Relaxed structures: Pnma LaBO3(011) on P63/mmc MoSe2(0001)

1 cell of LaBO3(011) on 6 of MoSe2(0001), with [100] along [1-100]; the film is strained by +2.5% and −1.3% in the plane and −0.4% along its normal. The learned potential PET-MAD placed the film on the substrate, for up to three pairs of terminations. DFT then relaxed up to 6 Å on each side of the interface, with the rest of the substrate held and the rest of the film rigid, and the same atoms of each slab alone.

The interface (20 B, 20 La, 24 Mo, 60 O and 48 Se atoms), relaxed in r2SCAN+rVV10:
172
Lattice="0 5.733 0 -9.9299 0 0 0 0 60.48" pbc="T T F"
Se -8.27 0.955 7.268
Se -4.96 0.955 7.268
Se -1.65 0.955 7.268
Se -9.925 3.822 7.268
Se -6.615 3.822 7.268
Se -3.305 3.822 7.268
Mo -9.927 1.91 8.922
Mo -6.617 1.91 8.922
Mo -3.307 1.91 8.922
Mo -8.272 4.777 8.922
Mo -4.962 4.777 8.922
Mo -1.652 4.777 8.922
Se -8.273 0.954 10.571
Se -4.963 0.954 10.571
Se -1.653 0.954 10.571
Se -9.928 3.821 10.571
Se -6.617 3.821 10.571
Se -3.308 3.821 10.571
Se -6.62 1.911 13.856
Se -3.31 1.911 13.856
Se 0 1.911 13.856
Se -8.275 4.777 13.856
Se -4.965 4.777 13.856
Se -1.655 4.777 13.856
Mo -8.275 0.956 15.515
Mo -4.965 0.956 15.515
Mo -1.655 0.956 15.515
Mo -6.62 3.822 15.515
Mo -3.31 3.822 15.515
Mo 0 3.822 15.515
Se -6.62 1.911 17.174
Se -3.31 1.911 17.174
Se 0 1.911 17.174
Se -8.275 4.777 17.174
Se -4.965 4.777 17.174
Se -1.655 4.777 17.174
Se -8.275 0.956 20.419
Se -4.965 0.956 20.419
Se -1.655 0.956 20.419
Se -6.62 3.822 20.419
Se -3.31 3.822 20.419
Se 0 3.822 20.419
Mo -6.62 1.911 22.078
Mo -3.31 1.911 22.078
Mo 0 1.911 22.078
Mo -8.275 4.777 22.078
Mo -4.965 4.777 22.078
Mo -1.655 4.777 22.078
Se -8.275 0.956 23.737
Se -4.965 0.956 23.737
Se -1.655 0.956 23.737
Se -6.62 3.822 23.737
Se -3.31 3.822 23.737
Se 0 3.822 23.737
Se -6.648 1.916 26.995
Se -3.341 1.919 26.992
Se -0.034 1.917 26.994
Se -8.306 4.786 26.98
Se -4.991 4.782 26.997
Se -1.69 4.782 26.999
Mo -8.308 0.951 28.645
Mo -1.695 0.965 28.65
Mo -6.661 3.838 28.643
Mo -0.02 3.836 28.645
Mo -4.986 0.963 28.65
Mo -3.343 3.819 28.66
Se -6.659 1.927 30.287
Se -3.343 1.917 30.328
Se -0.024 1.927 30.291
Se -8.306 4.789 30.322
Se -5.005 4.773 30.303
Se -1.68 4.771 30.3
O -8.396 1.264 33.073
O -3.434 5.589 33.064
La -5.956 0.537 33.266
La -0.99 0.591 33.26
O -4.744 2.485 33.776
O -2.275 2.503 33.814
O -9.709 4.373 33.771
O -7.24 4.354 33.819
B -8.413 1.458 34.414
B -3.52 2.495 34.401
B -8.488 4.369 34.401
B -3.446 5.4 34.406
O -9.609 1.498 35.119
O -4.64 5.364 35.116
O -7.242 1.435 35.164
O -2.274 5.424 35.152
O -3.543 2.536 35.796
O -8.517 4.339 35.797
La -6.033 3.445 35.894
La -1.068 3.415 35.893
La -8.597 0.515 37.331
La -3.631 0.612 37.324
O -1.124 1.45 37.431
O -6.088 5.396 37.426
O -7.423 2.582 38.02
O -2.458 4.324 38.025
O -5.043 2.484 38.094
O -0.077 4.311 38.102
B -6.26 2.486 38.744
B -1.295 4.372 38.749
B -1.152 1.507 38.802
B -6.117 5.354 38.797
O -7.335 5.412 39.445
O -9.919 1.409 39.524
O -2.369 1.513 39.453
O -4.953 5.403 39.52
O -6.287 2.539 40.117
O -1.332 4.349 40.122
La -3.788 3.397 40.22
La -8.753 3.464 40.213
La -1.42 0.532 41.655
La -6.385 0.597 41.65
O -8.841 5.378 41.747
O -3.886 1.453 41.751
O -0.252 2.582 42.342
O -5.217 4.324 42.347
O -7.802 2.484 42.416
O -2.836 4.311 42.425
B -3.911 1.507 43.124
B -9.019 2.486 43.066
B -4.054 4.372 43.071
B -8.877 5.354 43.12
O -2.748 1.409 43.846
O -5.128 1.513 43.776
O -7.712 5.403 43.842
O -0.164 5.412 43.767
O -9.046 2.539 44.439
O -4.091 4.349 44.444
La -6.547 3.397 44.542
La -1.582 3.464 44.535
La -4.179 0.532 45.977
La -9.144 0.597 45.972
O -6.645 1.453 46.073
O -1.67 5.378 46.069
O -0.631 2.484 46.738
O -3.011 2.582 46.664
O -7.976 4.324 46.669
O -5.595 4.311 46.747
B -6.67 1.507 47.446
B -1.848 2.486 47.388
B -6.813 4.372 47.393
B -1.706 5.354 47.442
O -7.887 1.513 48.098
O -2.923 5.412 48.089
O -5.507 1.409 48.168
O -0.541 5.403 48.164
O -1.88 2.55 48.758
O -6.845 4.323 48.764
La -9.296 3.383 48.879
La -4.331 3.476 48.871
La -6.901 0.548 50.296
La -1.937 0.578 50.295
O -9.402 1.439 50.366
O -4.431 5.407 50.363
O -5.676 2.547 51.073
O -3.301 2.513 51.114
O -8.267 4.348 51.118
O -0.713 4.316 51.084
B -9.415 1.52 51.761
B -4.501 2.53 51.822
B -9.465 4.331 51.83
B -4.447 5.337 51.758
O -5.691 5.333 52.348
O -8.183 1.533 52.374
O -0.728 1.532 52.354
O -3.216 5.33 52.371
La -6.96 3.44 52.947
La -1.995 3.419 52.95
O -4.516 2.719 53.16
O -9.476 4.135 53.167

The strained slab of Pnma LaBO3(011) alone (20 B, 20 La and 60 O atoms), relaxed in r2SCAN+rVV10:
100
Lattice="0 5.733 0 -9.9299 0 0 0 0 33.6" pbc="T T F"
O -3.478 5.597 6.749
O -8.441 1.275 6.755
La -5.993 0.553 6.974
La -1.027 0.588 6.971
O -4.776 2.481 7.504
O -2.305 2.491 7.528
O -9.741 4.391 7.502
O -7.271 4.381 7.534
B -8.453 1.468 8.097
B -3.548 2.493 8.123
B -8.515 4.384 8.125
B -3.488 5.406 8.091
O -7.281 1.45 8.848
O -9.646 1.5 8.811
O -4.678 5.376 8.808
O -2.313 5.423 8.839
O -3.562 2.547 9.517
O -8.535 4.34 9.519
La -1.098 3.421 9.6
La -6.062 3.451 9.601
La -8.625 0.523 11.04
La -3.659 0.617 11.032
O -1.148 1.454 11.135
O -6.112 5.405 11.131
O -7.449 2.588 11.725
O -2.484 4.331 11.73
O -5.068 2.49 11.799
O -0.103 4.317 11.808
B -6.286 2.492 12.449
B -1.178 1.513 12.507
B -1.321 4.378 12.454
B -6.143 5.36 12.503
O -0.015 1.416 13.229
O -2.394 1.52 13.159
O -7.36 5.418 13.15
O -4.979 5.409 13.225
O -6.313 2.545 13.822
O -1.357 4.356 13.828
La -3.813 3.404 13.925
La -8.779 3.47 13.918
La -1.446 0.538 15.36
La -6.411 0.603 15.355
O -3.912 1.459 15.456
O -8.867 5.384 15.452
O -0.278 2.588 16.047
O -7.827 2.49 16.121
O -5.243 4.331 16.052
O -2.862 4.317 16.13
B -3.937 1.513 16.829
B -9.045 2.492 16.771
B -4.08 4.378 16.777
B -8.902 5.36 16.825
O -5.153 1.52 17.481
O -7.738 5.409 17.547
O -0.19 5.418 17.472
O -2.774 1.416 17.551
O -9.072 2.545 18.144
O -4.116 4.356 18.15
La -6.572 3.404 18.247
La -1.608 3.47 18.24
La -4.205 0.538 19.682
La -9.17 0.603 19.677
O -6.671 1.459 19.778
O -1.696 5.384 19.774
O -0.656 2.49 20.443
O -3.037 2.588 20.37
O -8.002 4.331 20.374
O -5.621 4.317 20.452
B -1.874 2.492 21.093
B -6.839 4.378 21.099
B -1.731 5.36 21.147
B -6.696 1.513 21.151
O -7.912 1.52 21.803
O -2.949 5.418 21.794
O -5.533 1.416 21.873
O -0.567 5.409 21.869
O -1.906 2.557 22.463
O -6.871 4.329 22.469
La -9.321 3.389 22.584
La -4.357 3.483 22.576
La -6.926 0.555 24.001
La -1.963 0.584 24
O -9.428 1.445 24.072
O -4.457 5.413 24.068
O -3.327 2.52 24.82
O -5.702 2.553 24.778
O -0.738 4.322 24.79
O -8.293 4.354 24.823
B -9.44 1.526 25.466
B -4.526 2.536 25.528
B -9.49 4.337 25.535
B -4.473 5.343 25.463
O -8.209 1.54 26.079
O -0.754 1.538 26.059
O -5.717 5.339 26.053
O -3.242 5.336 26.076
La -6.986 3.446 26.653
La -2.021 3.425 26.655
O -4.542 2.725 26.865
O -9.502 4.141 26.872
